Relaxed structures: Pnma GaO2H(100) on P3221 SiO2(10-11)

5 cells of GaO2H(100) on 2 of SiO2(10-11), with [021] along [2-1-1-3]; the film is strained by +3.3% and −2.9% in the plane and +0.4% along its normal. The learned potential PET-MAD placed the film on the substrate, for up to three pairs of terminations. DFT then relaxed up to 6 Å on each side of the interface, with the rest of the substrate held and the rest of the film rigid, and the same atoms of each slab alone.

The interface (40 Ga, 40 H, 152 O and 36 Si atoms), relaxed in r2SCAN+rVV10:
268
Lattice="2.437 6.8404 0 -9.748 0 0 0 0 51.84" pbc="T T F"
O -6.531 0.142 6.722
O -1.657 0.142 6.722
O -6.568 5.485 6.869
O -1.694 5.485 6.869
Si -2.732 6.693 7.333
Si 2.142 6.693 7.333
O -8.046 3.316 7.454
O -3.172 3.316 7.454
Si -6.868 4.304 7.912
Si -1.994 4.304 7.912
O -9.238 1.047 8.067
O -4.364 1.047 8.067
Si -4.204 2.579 8.46
Si 0.67 2.579 8.46
O -5.615 3.442 8.477
O -0.741 3.442 8.477
O -7.765 5.482 8.911
O -2.891 5.482 8.911
O -8.293 2.608 9.909
O -3.419 2.608 9.909
O -6.335 0.697 10.28
O -1.461 0.697 10.28
Si -3.702 5.924 10.301
Si 1.172 5.924 10.301
O -5.158 5.261 10.502
O -0.284 5.261 10.502
Si -7.229 1.904 10.919
Si -2.355 1.904 10.919
O -6.204 3.045 11.498
O -1.33 3.045 11.498
O -7.618 5.372 11.477
O -2.744 5.372 11.477
Si -6.179 4.657 11.625
Si -1.305 4.657 11.625
O -8.073 1.264 12.135
O -3.199 1.264 12.135
O -5.636 5.041 13.093
O -0.762 5.041 13.093
Si -8.616 1.648 13.603
Si -3.742 1.648 13.603
O -3.767 3.26 13.73
O 1.107 3.26 13.73
O -5.219 1.033 13.798
O -0.345 1.033 13.798
Si -4.701 4.455 14.275
Si 0.173 4.455 14.275
O -7.656 1.036 14.751
O -2.782 1.036 14.751
O -3.767 5.65 14.82
O 1.107 5.65 14.82
Si -6.179 0.421 14.946
Si -1.305 0.421 14.946
O -5.636 3.869 15.456
O -0.762 3.869 15.456
O -5.636 0.805 16.415
O -0.762 0.805 16.415
Si -6.179 4.253 16.925
Si -1.305 4.253 16.925
O -7.656 3.638 17.12
O -2.782 3.638 17.12
O -6.204 5.864 17.051
O -1.33 5.864 17.051
Si -9.575 0.219 17.596
Si -4.701 0.219 17.596
O -8.641 1.414 18.141
O -3.767 1.414 18.141
O -5.219 3.641 18.073
O -0.345 3.641 18.073
Si -8.616 3.026 18.268
Si -3.742 3.026 18.268
O -3.199 6.474 18.778
O 1.675 6.474 18.778
O -8.073 3.41 19.736
O -3.199 3.41 19.736
Si -6.107 0.03 20.267
Si 1.165 6.818 20.274
O -6.15 1.647 20.36
O -1.419 1.578 20.429
O -0.249 6.111 20.545
O -5.133 6.257 20.519
Si -7.097 2.834 20.903
Si -2.314 2.81 20.927
O -6.163 4.041 21.419
O -2.671 6.26 21.376
O 2.186 6.312 21.411
O -1.327 3.944 21.488
Si -6.119 5.642 21.64
Si -1.259 5.547 21.673
O -7.961 2.209 22.137
O -3.362 2.37 22.09
O -5.628 5.979 23.139
O -0.776 5.814 23.19
Si -3.738 3.008 23.519
O 1.4 4.369 23.461
Si -8.471 2.753 23.572
O -3.442 4.584 23.592
O -0.251 2.257 23.838
O -5.832 0.322 23.953
O -5.257 2.814 24.009
Si -4.339 5.846 24.114
Si 0.394 5.405 24.241
O -1.396 0.021 24.61
O -2.844 2.211 24.605
Si -1.369 1.609 24.769
Si -6.035 1.658 24.816
O -7.615 2.088 24.806
O 0.112 4.564 25.562
O -4.68 5.788 25.665
O -5.48 1.444 26.365
O -1.162 2.138 26.378
H -3.013 5.441 26.401
O -2.05 5.577 26.543
O -6.43 3.922 26.553
O -7.149 6.787 26.62
H 1.691 6.439 26.65
H -7.354 3.675 26.758
H -2.057 2.11 26.861
H -6.932 0.908 27.209
Ga -5.794 5.6 27.163
Ga -0.529 4.478 27.276
Ga -4.04 0.233 27.517
Ga -5.051 2.951 27.518
Ga 0.363 1.547 27.575
O -3.381 1.96 27.834
O -7.602 0.643 27.89
O 0.936 3.278 27.864
O 0.046 6.157 27.923
O -4.383 4.622 27.997
O -1.653 3.983 28.877
O -7.01 5.38 28.98
O -0.688 1.278 29.085
O -6.065 2.61 29.075
O -2.648 6.765 29.059
Ga -7.641 3.662 29.437
Ga -3.225 4.983 29.423
Ga -2.279 2.277 29.476
Ga 1.162 6.347 29.463
Ga -6.639 0.89 29.597
H -4.72 3.009 30.035
H -0.339 4.351 29.952
H -5.71 5.72 29.955
H -3.752 0.266 30.06
H -9.139 1.635 30.085
O -8.224 1.916 30.349
O -3.81 3.264 30.345
O 0.542 4.635 30.32
O -4.825 6.014 30.336
O -2.854 0.564 30.355
O -6.055 1.125 31.464
O -1.668 2.493 31.464
O -7.03 3.861 31.464
O -2.643 5.229 31.464
O 1.743 6.598 31.464
H -9.531 0.002 31.78
H -5.144 1.37 31.78
H -0.758 2.738 31.78
H -6.119 4.106 31.78
H -1.733 5.474 31.78
Ga -2.268 0.774 32.325
Ga -7.629 2.143 32.325
Ga -3.243 3.511 32.325
Ga 1.144 4.879 32.325
Ga -4.218 6.247 32.325
O -8.236 0.407 32.795
O -3.849 1.775 32.795
O 0.538 3.143 32.795
O -4.824 4.511 32.795
O -0.437 5.879 32.795
O -1.155 1.093 33.906
O -6.517 2.461 33.906
O -2.13 3.829 33.906
O -7.492 5.197 33.906
O -3.105 6.566 33.906
Ga -9.325 0.093 34.388
Ga -4.939 1.461 34.388
Ga -0.552 2.829 34.388
Ga -5.913 4.197 34.388
Ga -1.527 5.565 34.388
H -2.457 0.687 34.918
H -7.818 2.055 34.918
H -3.431 3.423 34.918
H 0.955 4.791 34.918
H -4.406 6.159 34.918
O -3.364 0.445 35.248
O -8.725 1.813 35.248
O -4.339 3.181 35.248
O 0.048 4.549 35.248
O -5.313 5.917 35.248
O -5.535 1.23 36.369
O -1.149 2.598 36.369
O -6.51 3.966 36.369
O -2.123 5.334 36.369
O 2.263 6.702 36.369
H -6.444 0.989 36.696
H -2.058 2.357 36.696
H -7.419 3.726 36.696
H -3.033 5.094 36.696
H 1.354 6.462 36.696
Ga -3.961 0.213 37.224
Ga 0.425 1.581 37.224
Ga -4.936 2.95 37.224
Ga -0.55 4.318 37.224
Ga -5.911 5.686 37.224
O -7.738 0.583 37.69
O -3.351 1.951 37.69
O 1.035 3.319 37.69
O -4.326 4.687 37.69
O 0.06 6.055 37.69
O -0.688 1.265 38.803
O -6.049 2.633 38.803
O -1.663 4.001 38.803
O -7.024 5.369 38.803
O -2.638 6.737 38.803
Ga -6.654 0.897 39.284
Ga -2.268 2.265 39.284
Ga -7.629 3.633 39.284
Ga -3.243 5.001 39.284
Ga 1.144 6.37 39.284
H -3.767 0.308 39.815
H -9.128 1.676 39.815
H -4.742 3.044 39.815
H -0.355 4.412 39.815
H -5.716 5.78 39.815
O -2.859 0.548 40.148
O -8.221 1.916 40.148
O -3.834 3.284 40.148
O 0.552 4.652 40.148
O -4.809 6.02 40.148
O -6.061 1.132 41.272
O -1.674 2.5 41.272
O -7.035 3.868 41.272
O -2.649 5.236 41.272
O 1.738 6.604 41.272
H -9.541 0.042 41.577
H -5.155 1.41 41.577
H -0.768 2.778 41.577
H -6.129 4.146 41.577
H -1.743 5.514 41.577
Ga -2.256 0.778 42.139
Ga -7.618 2.146 42.139
Ga -3.231 3.514 42.139
Ga 1.155 4.882 42.139
Ga -4.206 6.25 42.139
O -8.244 0.397 42.557
O -3.857 1.765 42.557
O 0.529 3.133 42.557
O -4.832 4.502 42.557
O -0.445 5.87 42.557
O -1.222 1.072 43.746
O -6.583 2.44 43.746
O -2.196 3.808 43.746
O -7.558 5.176 43.746
O -3.171 6.544 43.746
Ga -9.313 0.09 44.103
Ga -4.926 1.458 44.103
Ga -0.539 2.826 44.103
Ga -5.901 4.194 44.103
Ga -1.514 5.562 44.103
H -2.727 0.652 44.966
H -8.088 2.02 44.966
H -3.702 3.388 44.966
H 0.685 4.756 44.966
H -4.676 6.124 44.966
O -3.644 0.349 45.107
O -9.006 1.717 45.107
O -4.619 3.085 45.107
O -0.232 4.453 45.107
O -5.594 5.821 45.107

The strained slab of Pnma GaO2H(100) alone (40 Ga, 40 H and 80 O atoms), relaxed in r2SCAN+rVV10:
160
Lattice="2.437 6.8404 0 -9.748 0 0 0 0 32" pbc="T T F"
O -5.28 1.321 6.704
O -0.893 2.689 6.704
O -6.256 4.058 6.704
O -1.869 5.426 6.705
O -7.231 6.794 6.705
H -6.199 1.02 6.823
H -1.812 2.387 6.821
H -7.175 3.757 6.822
H -2.787 5.125 6.822
H 1.598 6.493 6.823
Ga -4.001 0.214 7.705
Ga 0.385 1.581 7.706
Ga -4.977 2.949 7.706
Ga -0.589 4.318 7.705
Ga -5.951 5.686 7.705
O -7.708 0.6 8.072
O -3.321 1.969 8.072
O 1.067 3.336 8.071
O -4.296 4.705 8.072
O 0.091 6.073 8.072
O -0.683 1.276 9.248
O -6.043 2.644 9.25
O -1.656 4.013 9.248
O -7.019 5.38 9.248
O -2.632 6.749 9.247
Ga -6.668 0.894 9.67
Ga -2.281 2.263 9.67
Ga -7.642 3.63 9.67
Ga -3.256 4.998 9.67
Ga 1.13 6.366 9.67
H -3.769 0.258 10.242
H -9.132 1.625 10.243
H -4.745 2.993 10.244
H -0.357 4.361 10.244
H -5.72 5.729 10.243
O -2.863 0.541 10.541
O -8.225 1.908 10.542
O -3.838 3.276 10.541
O 0.55 4.644 10.542
O -4.814 6.012 10.541
O -6.061 1.124 11.658
O -1.674 2.492 11.658
O -7.035 3.861 11.658
O -2.649 5.229 11.658
O 1.738 6.597 11.658
H -9.537 0.001 11.974
H -5.15 1.369 11.974
H -0.763 2.737 11.974
H -6.125 4.105 11.974
H -1.738 5.473 11.974
Ga -2.274 0.774 12.518
Ga -7.635 2.142 12.518
Ga -3.248 3.51 12.518
Ga 1.138 4.878 12.518
Ga -4.223 6.246 12.518
O -8.241 0.406 12.988
O -3.855 1.774 12.988
O 0.532 3.142 12.988
O -4.83 4.51 12.988
O -0.443 5.878 12.988
O -1.161 1.093 14.099
O -6.522 2.461 14.099
O -2.136 3.829 14.099
O -7.497 5.197 14.099
O -3.111 6.565 14.099
Ga -9.331 0.092 14.582
Ga -4.944 1.46 14.582
Ga -0.558 2.828 14.582
Ga -5.919 4.196 14.582
Ga -1.533 5.564 14.582
H -2.462 0.686 15.111
H -7.824 2.054 15.111
H -3.437 3.422 15.111
H 0.95 4.79 15.111
H -4.412 6.158 15.111
O -3.37 0.444 15.441
O -8.731 1.812 15.441
O -4.344 3.18 15.441
O 0.042 4.548 15.441
O -5.319 5.916 15.441
O -5.541 1.229 16.562
O -1.154 2.597 16.562
O -6.516 3.966 16.562
O -2.129 5.334 16.562
O 2.257 6.702 16.562
H -6.45 0.989 16.889
H -2.063 2.357 16.889
H -7.425 3.725 16.889
H -3.038 5.093 16.889
H 1.348 6.461 16.889
Ga -3.967 0.212 17.417
Ga 0.419 1.581 17.417
Ga -4.942 2.949 17.417
Ga -0.555 4.317 17.417
Ga -5.917 5.685 17.417
O -7.744 0.582 17.883
O -3.357 1.95 17.883
O 1.029 3.318 17.883
O -4.332 4.686 17.883
O 0.055 6.054 17.883
O -0.694 1.264 18.996
O -6.055 2.632 18.996
O -1.669 4 18.996
O -7.03 5.368 18.996
O -2.643 6.736 18.996
Ga -6.66 0.896 19.477
Ga -2.274 2.264 19.477
Ga -7.635 3.632 19.477
Ga -3.248 5.001 19.477
Ga 1.138 6.369 19.477
H -3.772 0.307 20.008
H -9.134 1.675 20.008
H -4.747 3.043 20.008
H -0.361 4.411 20.008
H -5.722 5.779 20.008
O -2.865 0.547 20.341
O -8.226 1.915 20.341
O -3.84 3.283 20.341
O 0.547 4.651 20.341
O -4.815 6.019 20.341
O -6.066 1.131 21.465
O -1.68 2.499 21.465
O -7.041 3.867 21.465
O -2.654 5.235 21.465
O 1.732 6.603 21.465
H -9.547 0.041 21.77
H -5.16 1.409 21.77
H -0.774 2.777 21.77
H -6.135 4.145 21.77
H -1.748 5.513 21.77
Ga -2.262 0.777 22.332
Ga -7.624 2.145 22.332
Ga -3.237 3.513 22.332
Ga 1.15 4.881 22.332
Ga -4.212 6.249 22.332
O -8.249 0.396 22.751
O -3.863 1.764 22.751
O 0.524 3.133 22.751
O -4.838 4.501 22.751
O -0.451 5.869 22.751
O -1.227 1.071 23.94
O -6.589 2.439 23.94
O -2.202 3.807 23.94
O -7.563 5.175 23.94
O -3.177 6.543 23.94
Ga -9.318 0.089 24.296
Ga -4.932 1.457 24.296
Ga -0.545 2.825 24.296
Ga -5.907 4.194 24.296
Ga -1.52 5.562 24.296
H -2.733 0.651 25.16
H -8.094 2.019 25.16
H -3.707 3.387 25.16
H 0.679 4.755 25.16
H -4.682 6.123 25.16
O -3.65 0.348 25.301
O -9.011 1.716 25.301
O -4.625 3.084 25.301
O -0.238 4.452 25.301
O -5.599 5.82 25.301
